Relaxed surfaces of NSr2FKCl (P3m1)

Miller indices refer to the conventional cell with roughly a = 3.8 Å, c = 9.9 Å. A slab's termination, or an adsorbate's site, needn't be the most stable one. Unless it was free, the lattice is the bulk crystal's, which may come from another functional.

A (01-12) slab (5 Cl, 5 F, 5 K, 5 N and 10 Sr atoms), relaxed in r2SCAN with the first 6 atoms held:
30
Lattice="3.8675 0 0 0 12.1017 0 0 0 27.1984" pbc="T T F"
Sr 0 0.111 13.359
N 1.934 1.854 13.541
Cl 1.934 9.788 13.63
Sr 0 3.587 13.729
F 1.934 5.607 13.727
K 0 7.455 13.84
Cl 1.934 6.033 7.76
Sr 0 8.573 7.829
K 0 3.645 8.058
N 1.934 10.136 8.185
Sr 0 11.944 8.244
F 1.934 1.841 8.284
Sr 1.934 10.319 10.654
F 0 3.719 10.803
Cl 0 7.863 10.799
N 0 12.08 10.782
Sr 1.934 1.723 10.924
K 1.934 5.538 10.878
Sr 1.934 1.972 16.184
N 0 3.699 16.327
Sr 1.934 5.443 16.414
F 0 7.51 16.505
Cl 0 11.678 16.489
K 1.934 9.348 16.613
Sr 0 3.927 18.932
N 1.934 5.691 18.865
Sr 0 7.271 19.103
F 1.934 9.303 19.201
Cl 1.934 1.543 19.415
K 0 11.243 19.498

A (11-20) slab (6 Cl, 6 F, 6 K, 6 N and 12 Sr atoms), relaxed in r2SCAN:
36
Lattice="6.6987 0 0 0 10.0787 0 0 0 25.2287" pbc="T T F"
Cl 2.322 6.555 7.414
K 6.369 4.368 7.502
Sr 4.773 8.838 7.794
Sr 2.135 1.384 8.024
N 0.072 0.062 8.161
F 4.288 2.983 8.209
Cl 5.638 6.541 9.501
F 1.049 3.061 9.563
K 3.177 4.692 9.6
Sr 1.241 8.621 9.634
N 3.422 10.012 9.552
Sr 5.574 1.417 9.764
K 6.651 4.485 11.573
Sr 4.553 8.701 11.616
Sr 2.252 1.295 11.687
Cl 2.241 6.553 11.721
F 4.45 2.993 11.784
N 0.054 10.042 11.774
F 1.1 2.993 13.445
Sr 5.601 1.295 13.541
Cl 5.59 6.553 13.507
N 3.403 10.042 13.455
Sr 1.204 8.701 13.613
K 3.302 4.485 13.655
Sr 2.225 1.417 15.465
K 6.526 4.692 15.628
Sr 4.59 8.621 15.595
F 4.399 3.061 15.666
Cl 2.289 6.541 15.728
N 0.072 10.012 15.677
F 0.939 2.983 17.02
N 3.421 0.062 17.067
Sr 5.484 1.384 17.204
Sr 1.423 8.838 17.435
K 3.02 4.368 17.727
Cl 5.671 6.555 17.814

A (01-13) slab (10 Cl, 10 F, 10 K, 10 N and 20 Sr atoms), relaxed in r2SCAN with the first 24 atoms held:
60
Lattice="7.735 0 0 -1.9337 14.2317 0 0 0 27.4197" pbc="T T F"
Cl 0 12.527 11.609
Cl 3.867 12.527 11.609
K 1.934 10.281 12.272
K 5.801 10.281 12.272
F 0 8.447 12.524
F 3.867 8.447 12.524
Sr 1.934 6.466 12.922
Sr 5.801 6.466 12.922
N 0 4.729 13.077
N 3.867 4.729 13.077
Sr 1.934 2.984 13.24
Sr 5.801 2.984 13.24
Cl 0 0.66 13.981
Cl 3.867 0.66 13.981
K 0 12.645 14.644
K 3.867 12.645 14.644
F 1.934 10.811 14.896
F 5.801 10.811 14.896
Sr 0 8.831 15.294
Sr 3.867 8.831 15.294
N 1.934 7.094 15.449
N 5.801 7.094 15.449
Sr 0 5.349 15.612
Sr 3.867 5.349 15.612
F 0 3.332 8.036
Sr 1.815 1.662 8.263
Sr 5.92 1.662 8.263
Sr 0.011 12.542 8.586
Sr 3.856 12.541 8.586
N 5.801 14.133 8.629
N 1.935 14.169 8.557
Cl 5.811 10.111 9.046
Cl 1.925 10.114 9.058
K -0.001 7.824 9.792
K 3.869 7.882 9.805
F 1.976 6.158 10.326
F 5.759 6.157 10.326
Sr 0 4.139 10.459
Sr 3.867 4.205 10.636
N 1.946 2.398 10.725
N 5.789 2.398 10.725
Sr 3.867 0.673 10.926
Sr 0 0.64 11
Cl 1.91 3.041 16.497
Cl 5.825 3.04 16.497
K 0 0.688 16.972
F -0.059 13.054 17.177
F 3.926 13.055 17.178
K 3.867 0.741 17.261
Sr 1.935 11.138 17.546
Sr 5.8 11.136 17.547
N 0.006 9.543 17.629
N 3.862 9.546 17.625
Sr 1.928 7.833 18.002
Sr 5.807 7.833 18.001
Cl -0.001 5.636 18.974
Cl 3.869 5.805 19.086
F 3.866 1.874 19.501
K 2.068 3.521 19.497
K 5.667 3.518 19.497

A (0001) slab (4 Cl, 4 F, 4 K, 4 N and 8 Sr atoms), relaxed in r2SCAN with the first 16 atoms held:
24
Lattice="3.8675 0 0 0 6.6987 0 0 0 35.7173" pbc="T T F"
Sr 1.934 1.116 12.008
Sr 0 4.466 12.008
N 0 0 13.359
N 1.934 3.349 13.359
Sr 0 2.233 14.698
Sr 1.934 5.582 14.698
F 1.934 1.116 16.382
F 0 4.466 16.382
K 0 0 17.859
K 1.934 3.349 17.859
Cl 0 2.233 19.917
Cl 1.934 5.582 19.917
Sr 1.934 1.116 22.087
Sr 0 4.466 22.087
N 0 0 23.437
N 1.934 3.349 23.437
K 0 0.049 8.114
Cl 0 2.265 9.917
Cl 1.934 5.543 9.884
Sr 0 2.202 24.8
Sr 1.934 5.635 24.852
F 1.934 1.236 26.25
F 0 4.238 26.481
K 1.934 3.226 27.754
